Relaxed structures from a DFT study of the etch step *WO2 + *F → WO2F(g) (the W is an adatom, and takes F from the terrace) on W(110) with 0.9 F per nm² on its terrace

They can include metastable forms and reference structures, such as a clean host or a free molecule. Learned potentials proposed many of the starting structures, and made any amorphous part.

A slab (1 F, 2 O and 65 W atoms), relaxed in r2SCAN+rVV10 with the first 32 atoms held:
68
Lattice="10.9511 0 0 -3.6504 10.3248 0 0 0 22.5" pbc="T T F"
W 0.913 1.291 6
W 3.65 1.291 6
W 6.388 1.291 6
W 9.126 1.291 6
W 0 3.872 6
W 2.738 3.872 6
W 5.475 3.872 6
W 8.213 3.872 6
W -0.913 6.453 6
W 1.825 6.453 6
W 4.563 6.453 6
W 7.301 6.453 6
W -1.825 9.034 6
W 0.913 9.034 6
W 3.65 9.034 6
W 6.388 9.034 6
W 0 0 8.235
W 2.738 0 8.235
W 5.476 0 8.235
W 8.213 0 8.235
W -0.913 2.581 8.235
W 1.825 2.581 8.235
W 4.563 2.581 8.235
W 7.301 2.581 8.235
W -1.825 5.162 8.235
W 0.913 5.162 8.235
W 3.65 5.162 8.235
W 6.388 5.162 8.235
W -2.738 7.744 8.235
W 0 7.744 8.235
W 2.738 7.744 8.235
W 5.475 7.744 8.235
W 2.71 3.843 10.443
W 6.408 9.06 10.429
W 0.917 1.285 10.483
W 3.646 1.287 10.479
W 6.384 1.289 10.47
W 9.119 1.298 10.477
W -0.002 3.87 10.489
W 5.473 3.869 10.468
W 8.187 3.891 10.486
W -0.903 6.45 10.47
W 1.818 6.454 10.488
W 4.568 6.456 10.473
W 7.303 6.459 10.477
W -1.812 9.03 10.477
W 0.936 9.016 10.501
W 3.656 9.038 10.483
W 2.73 0.02 12.634
W 5.471 0.008 12.646
W 8.196 0.001 12.628
W 4.579 2.584 12.618
W 7.282 2.572 12.638
W 9.985 2.551 12.606
W -1.82 5.153 12.633
W 3.668 5.167 12.557
W -2.715 7.732 12.618
W 0.002 7.717 12.647
W 5.504 7.785 12.604
W 7.295 10.309 12.603
W 1.861 2.581 12.68
W 0.864 5.161 12.677
W 6.426 5.136 12.962
W 2.706 7.778 12.96
F 1.368 3.847 14.3
W 4.566 6.456 14.564
O 6.103 5.357 14.861
O 3.021 7.529 14.865

A slab (1 F, 2 O and 65 W atoms), relaxed in r2SCAN+rVV10 with the first 32 atoms held:
68
Lattice="10.9511 0 0 -3.6504 10.3248 0 0 0 22.5" pbc="T T F"
W 0.913 1.291 6
W 3.65 1.291 6
W 6.388 1.291 6
W 9.126 1.291 6
W 0 3.872 6
W 2.738 3.872 6
W 5.475 3.872 6
W 8.213 3.872 6
W -0.913 6.453 6
W 1.825 6.453 6
W 4.563 6.453 6
W 7.301 6.453 6
W -1.825 9.034 6
W 0.913 9.034 6
W 3.65 9.034 6
W 6.388 9.034 6
W 0 0 8.235
W 2.738 0 8.235
W 5.476 0 8.235
W 8.213 0 8.235
W -0.913 2.581 8.235
W 1.825 2.581 8.235
W 4.563 2.581 8.235
W 7.301 2.581 8.235
W -1.825 5.162 8.235
W 0.913 5.162 8.235
W 3.65 5.162 8.235
W 6.388 5.162 8.235
W -2.738 7.744 8.235
W 0 7.744 8.235
W 2.738 7.744 8.235
W 5.475 7.744 8.235
W 6.409 9.048 10.449
W 0.91 1.29 10.486
W 3.657 1.293 10.499
W 6.378 1.298 10.481
W 9.124 1.293 10.478
W 2.731 3.829 10.46
W 0.001 3.867 10.478
W 5.48 3.869 10.501
W 8.212 3.872 10.478
W -0.913 6.453 10.473
W 1.82 6.457 10.467
W 4.552 6.466 10.468
W 7.307 6.459 10.48
W -1.813 9.033 10.482
W 0.931 9.025 10.478
W 3.658 9.033 10.487
W 5.476 0.02 12.632
W 7.338 2.539 12.638
W -0.88 2.566 12.647
W 9.102 5.137 12.641
W 0.907 5.166 12.616
W 3.594 5.188 12.567
W 0.002 7.723 12.634
W 8.222 7.714 12.65
W -0.907 10.272 12.612
W 4.563 10.318 12.63
W 7.299 10.3 12.61
W 1.799 2.61 12.676
W 6.44 5.107 12.706
W 5.503 7.734 12.662
W 4.592 2.57 12.792
W 2.696 7.797 12.86
O 4.989 4.51 14.107
F 3.115 2.434 14.322
W 4.43 6.433 14.564
O 3.003 7.534 14.857

A slab (1 F, 2 O and 65 W atoms), relaxed in r2SCAN+rVV10 with the first 32 atoms held:
68
Lattice="10.9511 0 0 -3.6504 10.3248 0 0 0 22.5" pbc="T T F"
W 0.913 1.291 6
W 3.65 1.291 6
W 6.388 1.291 6
W 9.126 1.291 6
W 0 3.872 6
W 2.738 3.872 6
W 5.475 3.872 6
W 8.213 3.872 6
W -0.913 6.453 6
W 1.825 6.453 6
W 4.563 6.453 6
W 7.301 6.453 6
W -1.825 9.034 6
W 0.913 9.034 6
W 3.65 9.034 6
W 6.388 9.034 6
W 0 0 8.235
W 2.738 0 8.235
W 5.476 0 8.235
W 8.213 0 8.235
W -0.913 2.581 8.235
W 1.825 2.581 8.235
W 4.563 2.581 8.235
W 7.301 2.581 8.235
W -1.825 5.162 8.235
W 0.913 5.162 8.235
W 3.65 5.162 8.235
W 6.388 5.162 8.235
W -2.738 7.744 8.235
W 0 7.744 8.235
W 2.738 7.744 8.235
W 5.475 7.744 8.235
W 2.717 3.842 10.428
W 6.401 9.069 10.431
W 0.917 1.287 10.48
W 3.662 1.275 10.475
W 6.395 1.278 10.49
W 9.129 1.297 10.473
W -0.01 3.873 10.477
W 5.469 3.869 10.466
W 8.188 3.89 10.5
W 1.819 6.442 10.469
W 4.565 6.448 10.468
W -0.918 6.451 10.471
W 7.297 6.459 10.48
W -1.816 9.034 10.477
W 0.934 9.019 10.511
W 3.652 9.036 10.513
W -0.905 2.581 12.629
W 1.842 2.587 12.606
W 4.593 2.574 12.612
W 7.305 2.626 12.611
W 3.635 5.132 12.595
W -1.812 5.171 12.648
W 0.894 5.165 12.618
W -2.728 7.742 12.621
W -0.022 7.729 12.646
W 5.501 7.772 12.593
W -0.891 10.32 12.638
W 7.279 10.323 12.61
W 5.445 0.035 12.708
W 4.594 10.316 12.694
W 2.659 7.672 12.921
W 6.414 5.141 12.977
F 3.252 10.304 14.289
W 4.558 6.474 14.565
O 2.983 7.521 14.829
O 6.104 5.387 14.872

A molecule (1 F, 2 O and 1 W atoms, net moment 1 μB), relaxed in r2SCAN+rVV10:
4
pbc="F F F"
W 0.112 0.207 0.158
O -1.027 1.04 -0.789
O 1.423 -0.265 -0.814
F -0.507 -0.982 1.445

A slab (1 F, 2 O and 65 W atoms), relaxed in r2SCAN+rVV10 with the first 32 atoms held:
68
Lattice="10.9511 0 0 -3.6504 10.3248 0 0 0 22.5" pbc="T T F"
W 0.913 1.291 6
W 3.65 1.291 6
W 6.388 1.291 6
W 9.126 1.291 6
W 0 3.872 6
W 2.738 3.872 6
W 5.475 3.872 6
W 8.213 3.872 6
W -0.913 6.453 6
W 1.825 6.453 6
W 4.563 6.453 6
W 7.301 6.453 6
W -1.825 9.034 6
W 0.913 9.034 6
W 3.65 9.034 6
W 6.388 9.034 6
W 0 0 8.235
W 2.738 0 8.235
W 5.476 0 8.235
W 8.213 0 8.235
W -0.913 2.581 8.235
W 1.825 2.581 8.235
W 4.563 2.581 8.235
W 7.301 2.581 8.235
W -1.825 5.162 8.235
W 0.913 5.162 8.235
W 3.65 5.162 8.235
W 6.388 5.162 8.235
W -2.738 7.744 8.235
W 0 7.744 8.235
W 2.738 7.744 8.235
W 5.475 7.744 8.235
W 6.395 9.057 10.447
W 0.913 1.292 10.48
W 3.651 1.286 10.478
W 6.391 1.291 10.473
W 9.121 1.295 10.473
W -0.005 3.872 10.471
W 2.726 3.86 10.457
W 5.459 3.882 10.49
W 8.199 3.88 10.48
W 1.842 6.442 10.485
W 4.576 6.432 10.493
W -0.908 6.452 10.468
W 7.3 6.463 10.483
W -1.821 9.03 10.481
W 0.916 9.03 10.475
W 3.658 9.028 10.483
W 8.205 0.004 12.648
W 1.815 2.57 12.619
W 4.556 2.572 12.613
W 7.305 2.563 12.635
W 10.031 2.576 12.634
W -1.806 5.165 12.626
W 0.896 5.161 12.625
W 0.022 7.745 12.638
W -2.719 7.751 12.629
W 2.742 7.785 12.644
W -0.91 10.321 12.641
W 1.828 10.319 12.638
W 7.289 10.312 12.622
W 5.478 7.753 12.681
W 3.598 5.14 12.776
W 6.465 5.142 12.8
O 6.396 5.288 14.828
O 3.592 5.385 14.77
W 5.049 6.492 14.893
F 5.101 7.759 16.257

A slab (1 F, 2 O and 65 W atoms), relaxed in r2SCAN+rVV10 with the first 32 atoms held:
68
Lattice="10.9511 0 0 -3.6504 10.3248 0 0 0 22.5" pbc="T T F"
W 0.913 1.291 6
W 3.65 1.291 6
W 6.388 1.291 6
W 9.126 1.291 6
W 0 3.872 6
W 2.738 3.872 6
W 5.475 3.872 6
W 8.213 3.872 6
W -0.913 6.453 6
W 1.825 6.453 6
W 4.563 6.453 6
W 7.301 6.453 6
W -1.825 9.034 6
W 0.913 9.034 6
W 3.65 9.034 6
W 6.388 9.034 6
W 0 0 8.235
W 2.738 0 8.235
W 5.476 0 8.235
W 8.213 0 8.235
W -0.913 2.581 8.235
W 1.825 2.581 8.235
W 4.563 2.581 8.235
W 7.301 2.581 8.235
W -1.825 5.162 8.235
W 0.913 5.162 8.235
W 3.65 5.162 8.235
W 6.388 5.162 8.235
W -2.738 7.744 8.235
W 0 7.744 8.235
W 2.738 7.744 8.235
W 5.475 7.744 8.235
W 7.323 6.491 10.421
W 0.904 1.294 10.481
W 3.642 1.276 10.465
W 6.382 1.29 10.484
W 9.1 1.303 10.49
W -0.003 3.872 10.467
W 2.744 3.873 10.492
W 5.477 3.85 10.488
W 8.208 3.877 10.484
W 1.842 6.441 10.487
W 4.574 6.45 10.487
W -0.9 6.451 10.475
W -1.822 9.042 10.482
W 0.916 9.026 10.481
W 3.651 9.029 10.478
W 6.38 9.046 10.477
W 4.528 2.53 12.636
W 1.763 2.56 12.619
W 10.017 2.587 12.638
W 0.91 5.142 12.639
W -1.798 5.17 12.633
W 6.445 5.235 12.602
W -2.739 7.75 12.608
W 0.009 7.738 12.641
W 2.751 7.707 12.644
W 5.465 7.762 12.647
W -0.918 10.314 12.632
W 1.812 10.321 12.623
W 4.547 10.312 12.641
W 7.291 10.319 12.642
W 3.634 5.133 12.759
W 7.317 2.566 12.856
O 4.055 3.804 14.421
O 6.971 2.77 14.839
W 5.851 4.207 14.779
F 6.144 5.444 16.134

A slab (1 F, 2 O and 65 W atoms), relaxed in r2SCAN+rVV10 with the first 32 atoms held:
68
Lattice="10.9511 0 0 -3.6504 10.3248 0 0 0 22.5" pbc="T T F"
W 0.913 1.291 6
W 3.65 1.291 6
W 6.388 1.291 6
W 9.126 1.291 6
W 0 3.872 6
W 2.738 3.872 6
W 5.475 3.872 6
W 8.213 3.872 6
W -0.913 6.453 6
W 1.825 6.453 6
W 4.563 6.453 6
W 7.301 6.453 6
W -1.825 9.034 6
W 0.913 9.034 6
W 3.65 9.034 6
W 6.388 9.034 6
W 0 0 8.235
W 2.738 0 8.235
W 5.476 0 8.235
W 8.213 0 8.235
W -0.913 2.581 8.235
W 1.825 2.581 8.235
W 4.563 2.581 8.235
W 7.301 2.581 8.235
W -1.825 5.162 8.235
W 0.913 5.162 8.235
W 3.65 5.162 8.235
W 6.388 5.162 8.235
W -2.738 7.744 8.235
W 0 7.744 8.235
W 2.738 7.744 8.235
W 5.475 7.744 8.235
W -0.022 3.834 10.422
W 0.921 1.278 10.477
W 3.649 1.296 10.477
W 6.385 1.298 10.481
W 9.122 1.283 10.482
W 2.727 3.875 10.487
W 5.459 3.884 10.487
W 8.201 3.873 10.475
W -0.907 6.448 10.484
W 1.824 6.475 10.488
W 4.557 6.451 10.492
W 7.304 6.452 10.467
W -1.799 9.022 10.49
W 0.919 9.035 10.484
W 3.658 9.049 10.465
W 6.397 9.03 10.481
W 0.01 0.006 12.642
W 2.753 0.013 12.641
W 5.489 0.004 12.623
W 8.219 0.011 12.632
W -0.911 2.575 12.608
W 1.836 2.563 12.647
W 4.549 2.618 12.644
W 7.292 2.587 12.641
W 0.857 5.09 12.602
W 6.392 5.183 12.639
W 9.099 5.155 12.633
W -2.717 7.738 12.638
W 2.773 7.795 12.635
W 5.537 7.765 12.619
W 3.666 5.191 12.759
W -0.016 7.758 12.856
O 3.248 6.525 14.42
W 1.452 6.122 14.779
O 0.33 7.558 14.839
F 1.148 4.895 16.142
